Relaxed structures: P42/mnm SnO2(100) on P21/c Ca3WO6(010)

3 cells of SnO2(100) on 1 of Ca3WO6(010), with [01-1] along [100]; the film is strained by +0.7% and −4.5% in the plane and +2.6% along its normal. The learned potential PET-MAD placed the film on the substrate, for up to three pairs of terminations. DFT then relaxed up to 6 Å on each side of the interface, with the rest of the substrate held and the rest of the film rigid, and the same atoms of each slab alone.

The interface (21 Ca, 90 O, 24 Sn and 7 W atoms), relaxed in r2SCAN+rVV10:
142
Lattice="5.5181 0 0 -0.049 7.967 0 0 0 53.76" pbc="T T F"
O 0.606 3.938 7.268
O 1.23 0.203 7.356
O 3.312 1.771 7.805
Ca 2.671 3.963 7.945
Ca 0.148 5.954 7.992
Ca -0.004 2.08 8.257
O 2.414 6.21 8.434
W 2.682 0.155 8.454
O 4.418 7.691 8.981
O 4.513 4.571 9.545
O 1.937 0.573 10.035
O 1.608 3.686 10.062
O 4.903 2.21 10.686
Ca 2.814 5.79 10.781
W -0.005 3.988 11.033
Ca 5.451 0.039 11.076
O 0.58 5.817 11.351
Ca 2.705 2.197 11.501
O 3.951 4.345 12.141
O 3.631 7.401 12.38
O 0.896 3.417 12.682
O 1.186 0.404 12.968
Ca 5.389 6.024 13.636
O 3.387 1.795 13.673
W 2.759 0 13.984
Ca 2.735 3.983 13.984
Ca 0.08 1.944 14.331
O 2.082 6.172 14.295
O 4.283 7.563 14.999
O 4.573 4.55 15.286
O 1.838 0.566 15.588
O 1.548 3.579 15.874
Ca 2.815 5.927 16.542
O 4.866 2.189 16.578
Ca 0 0 16.89
W -0.025 3.983 16.89
Ca 2.654 2.04 17.237
O 0.604 5.778 17.201
O 3.921 4.388 17.905
O 3.631 7.401 18.191
O 0.896 3.417 18.493
O 1.186 0.404 18.779
Ca 5.389 6.024 19.447
O 3.387 1.795 19.484
W 2.759 0 19.795
Ca 2.735 3.983 19.795
Ca 0.08 1.944 20.143
O 2.082 6.172 20.106
O 4.283 7.563 20.811
O 4.573 4.55 21.097
O 1.837 0.54 21.421
O 1.514 3.645 21.575
O 4.884 2.144 22.333
Ca 2.822 5.846 22.322
W -0.02 3.96 22.724
Ca -0.019 7.922 22.74
Ca 2.688 2.195 22.841
O 0.655 5.722 23.117
O 3.927 4.317 23.738
O 0.981 3.221 24.099
O 3.698 7.171 24.177
O 1.093 0.139 24.774
O 3.184 1.774 25
W 2.817 0.034 25.542
Ca 0.002 5.973 25.482
Ca 2.598 3.99 25.724
Ca 0.004 1.917 25.886
O 2.284 6.28 26.381
O 0.597 3.877 26.595
O 4.19 0.315 26.791
O 1.736 0.705 27.32
O 3.659 3.155 27.44
O 5.219 6.091 27.681
Sn 5.236 4.15 28.378
Sn 1.445 6.793 28.365
Sn 3.387 1.433 28.456
O 5.157 2.193 29.226
O 1.47 4.899 29.235
O 3.119 7.54 29.297
O 0.427 7.58 29.947
O 2.323 2.241 29.962
O 4.178 4.859 29.98
Sn 2.463 4.121 30.832
Sn 4.279 6.755 30.812
Sn 0.627 1.462 30.851
O 4.457 0.662 31.721
O 0.785 3.328 31.731
O 2.615 5.976 31.741
O 5.373 5.975 32.349
O 1.713 0.666 32.366
O 3.546 3.314 32.357
Sn 3.384 1.462 33.263
Sn 5.207 4.118 33.263
Sn 1.512 6.774 33.263
O 5.013 2.29 34.215
O 1.317 4.946 34.215
O 3.141 7.602 34.215
O 2.253 2.291 34.749
O 4.076 4.947 34.749
O 0.381 7.602 34.749
Sn 0.626 1.462 35.7
Sn 2.449 4.117 35.7
Sn 4.272 6.773 35.7
O 4.513 0.637 36.648
O 0.818 3.292 36.648
O 2.641 5.948 36.648
O 1.754 0.636 37.188
O 3.577 3.292 37.188
O 5.4 5.947 37.188
Sn 3.384 1.462 38.137
Sn 5.207 4.118 38.137
Sn 1.512 6.774 38.137
O 5.013 2.29 39.088
O 1.317 4.946 39.088
O 3.141 7.602 39.088
O 2.253 2.291 39.622
O 4.076 4.947 39.622
O 0.381 7.602 39.622
Sn 0.626 1.462 40.573
Sn 2.449 4.117 40.573
Sn 4.272 6.773 40.573
O 4.484 0.661 41.48
O 0.789 3.317 41.48
O 2.612 5.972 41.48
O 1.722 0.662 42.103
O 3.545 3.318 42.103
O 5.368 5.974 42.103
Sn 3.393 1.457 43.006
Sn 5.216 4.113 43.006
Sn 1.521 6.769 43.006
O 5.1 2.229 43.872
O 1.405 4.885 43.872
O 3.228 7.541 43.872
O 2.39 2.191 44.616
O 4.213 4.846 44.616
O 0.518 7.502 44.616
Sn 0.583 1.498 45.469
Sn 2.406 4.153 45.469
Sn 4.229 6.809 45.469
O 4.683 0.523 46.49
O 0.988 3.179 46.49
O 2.811 5.834 46.49

The strained slab of P42/mnm SnO2(100) alone (48 O and 24 Sn atoms), relaxed in r2SCAN+rVV10:
72
Lattice="5.5181 0 0 -0.049 7.967 0 0 0 33.6" pbc="T T F"
O 1.91 0.532 7.237
O 3.733 3.188 7.237
O 0.038 5.843 7.237
Sn 3.336 1.501 8.252
Sn 5.159 4.156 8.252
Sn 1.464 6.812 8.252
O 5.149 2.187 9.102
O 1.453 4.843 9.102
O 3.276 7.498 9.102
O 2.339 2.227 9.846
O 4.162 4.883 9.846
O 0.467 7.539 9.846
Sn 0.63 1.458 10.713
Sn 2.453 4.113 10.713
Sn 4.276 6.769 10.713
O 4.478 0.662 11.619
O 0.783 3.317 11.619
O 2.606 5.973 11.619
O 1.721 0.662 12.236
O 3.544 3.317 12.236
O 5.367 5.973 12.236
Sn 3.382 1.462 13.145
Sn 5.205 4.118 13.145
Sn 1.51 6.773 13.145
O 5.011 2.29 14.097
O 1.315 4.946 14.097
O 3.139 7.602 14.097
O 2.251 2.291 14.63
O 4.074 4.947 14.63
O 0.379 7.602 14.63
Sn 0.624 1.462 15.582
Sn 2.447 4.117 15.582
Sn 4.27 6.773 15.582
O 4.511 0.637 16.53
O 0.816 3.292 16.53
O 2.639 5.948 16.53
O 1.752 0.636 17.07
O 3.575 3.292 17.07
O 5.398 5.947 17.07
Sn 3.382 1.462 18.019
Sn 5.205 4.118 18.019
Sn 1.51 6.773 18.019
O 5.011 2.29 18.97
O 1.315 4.946 18.97
O 3.139 7.602 18.97
O 2.251 2.291 19.504
O 4.074 4.947 19.504
O 0.379 7.602 19.504
Sn 0.624 1.462 20.455
Sn 2.447 4.117 20.455
Sn 4.27 6.773 20.455
O 4.482 0.661 21.362
O 0.787 3.317 21.362
O 2.61 5.972 21.362
O 1.72 0.662 21.985
O 3.543 3.318 21.985
O 5.366 5.974 21.985
Sn 3.391 1.457 22.888
Sn 5.214 4.113 22.888
Sn 1.519 6.769 22.888
O 5.098 2.229 23.754
O 1.403 4.885 23.754
O 3.226 7.541 23.754
O 2.388 2.191 24.498
O 4.212 4.846 24.498
O 0.516 7.502 24.498
Sn 0.581 1.498 25.351
Sn 2.404 4.153 25.351
Sn 4.227 6.809 25.351
O 4.681 0.523 26.372
O 0.986 3.179 26.372
O 2.809 5.834 26.372

The interface (21 Ca, 90 O, 24 Sn and 7 W atoms), relaxed in r2SCAN+rVV10:
142
Lattice="5.5181 0 0 -0.049 7.967 0 0 0 53.76" pbc="T T F"
O 3.749 7.2 6.893
O 1.146 0.306 7.413
O 3.401 1.782 8.037
Ca -0.034 6.349 8.176
W 2.743 7.961 8.152
Ca 2.848 3.916 8.482
O 2.144 6.034 8.587
Ca 0.05 1.694 8.873
O 4.71 4.478 9.499
O 4.231 7.63 9.47
O 1.778 0.382 9.983
O 1.512 3.42 10.163
Ca 2.775 6.134 10.807
O 4.821 2.172 11.003
W 5.488 3.963 11.237
Ca 5.458 7.935 11.303
Ca 2.615 1.905 11.54
O 0.619 5.74 11.52
O 3.917 4.434 12.171
O 3.631 7.401 12.536
O 0.896 3.417 12.838
O 1.186 0.404 13.124
O 3.387 1.795 13.829
Ca 5.389 6.024 13.792
W 2.759 0 14.14
Ca 2.735 3.983 14.14
Ca 0.08 1.944 14.488
O 2.082 6.172 14.451
O 4.283 7.563 15.156
O 4.573 4.55 15.442
O 1.838 0.566 15.744
O 1.548 3.579 16.03
O 4.866 2.189 16.735
Ca 2.815 5.927 16.698
Ca 0 0 17.046
W -0.025 3.983 17.046
Ca 2.654 2.04 17.393
O 0.604 5.778 17.357
O 3.921 4.388 18.062
O 3.631 7.401 18.348
O 0.896 3.417 18.65
O 1.186 0.404 18.936
O 3.387 1.795 19.64
Ca 5.389 6.024 19.604
W 2.759 0 19.951
Ca 2.735 3.983 19.951
Ca 0.08 1.944 20.299
O 2.082 6.172 20.263
O 4.283 7.563 20.967
O 4.573 4.55 21.253
O 1.845 0.546 21.572
O 1.55 3.583 21.813
O 4.897 2.176 22.513
Ca 2.818 5.923 22.515
W -0.022 3.983 22.828
Ca 5.466 7.957 22.907
Ca 2.682 2.071 23.158
O 0.61 5.767 23.159
O 3.911 4.342 23.843
O 3.726 7.26 24.27
O 0.892 3.428 24.434
O 1.209 0.405 24.799
O 3.464 1.698 25.26
Ca 5.351 5.818 25.462
Ca 2.669 3.964 25.719
W 2.673 7.898 25.75
Ca 5.45 2.096 26.058
O 2.011 6.19 26.071
O 4.396 7.223 26.934
O 4.514 4.237 26.961
O 2.248 0.761 27.33
O 1.874 3.705 27.816
O 5.341 1.517 28.178
Sn 3.563 4.496 28.683
Sn 5.172 7.563 28.725
Sn 1.643 2.002 28.866
O 5.092 5.61 29.5
O 3.324 2.789 29.748
O 1.406 0.134 29.752
O 2.391 5.489 30.156
O 4.173 0.181 30.321
O 0.569 2.865 30.383
Sn 0.712 4.727 31.131
Sn 2.514 7.315 31.206
Sn 4.406 2.046 31.255
O 2.733 1.22 32.14
O 4.559 3.945 32.092
O 0.857 6.524 32.104
O 5.498 1.226 32.729
O 1.803 3.909 32.7
O 3.621 6.549 32.719
Sn 1.635 2.042 33.632
Sn 3.458 4.697 33.632
Sn 5.281 7.353 33.632
O 1.44 0.214 34.583
O 3.263 2.87 34.583
O 5.086 5.526 34.583
O 4.199 0.215 35.117
O 0.504 2.87 35.117
O 2.327 5.526 35.117
Sn 4.394 2.041 36.068
Sn 0.699 4.697 36.068
Sn 2.522 7.353 36.068
O 2.764 1.216 37.017
O 4.587 3.872 37.017
O 0.891 6.528 37.017
O 0.004 1.216 37.557
O 1.827 3.871 37.557
O 3.65 6.527 37.557
Sn 1.635 2.042 38.505
Sn 3.458 4.697 38.505
Sn 5.281 7.353 38.505
O 1.44 0.214 39.457
O 3.263 2.87 39.457
O 5.086 5.526 39.457
O 4.199 0.215 39.991
O 0.504 2.87 39.991
O 2.327 5.526 39.991
Sn 4.394 2.041 40.942
Sn 0.699 4.697 40.942
Sn 2.522 7.353 40.942
O 2.734 1.24 41.848
O 4.558 3.896 41.848
O 0.862 6.552 41.848
O 5.491 1.242 42.471
O 1.796 3.898 42.471
O 3.619 6.553 42.471
Sn 1.644 2.037 43.375
Sn 3.467 4.693 43.375
Sn 5.29 7.348 43.375
O 1.528 0.153 44.24
O 3.351 2.809 44.24
O 5.174 5.465 44.24
O 4.336 0.115 44.985
O 0.641 2.77 44.985
O 2.464 5.426 44.985
Sn 4.351 2.077 45.837
Sn 0.656 4.733 45.837
Sn 2.479 7.388 45.837
O 2.933 1.103 46.858
O 4.757 3.758 46.858
O 1.062 6.414 46.858
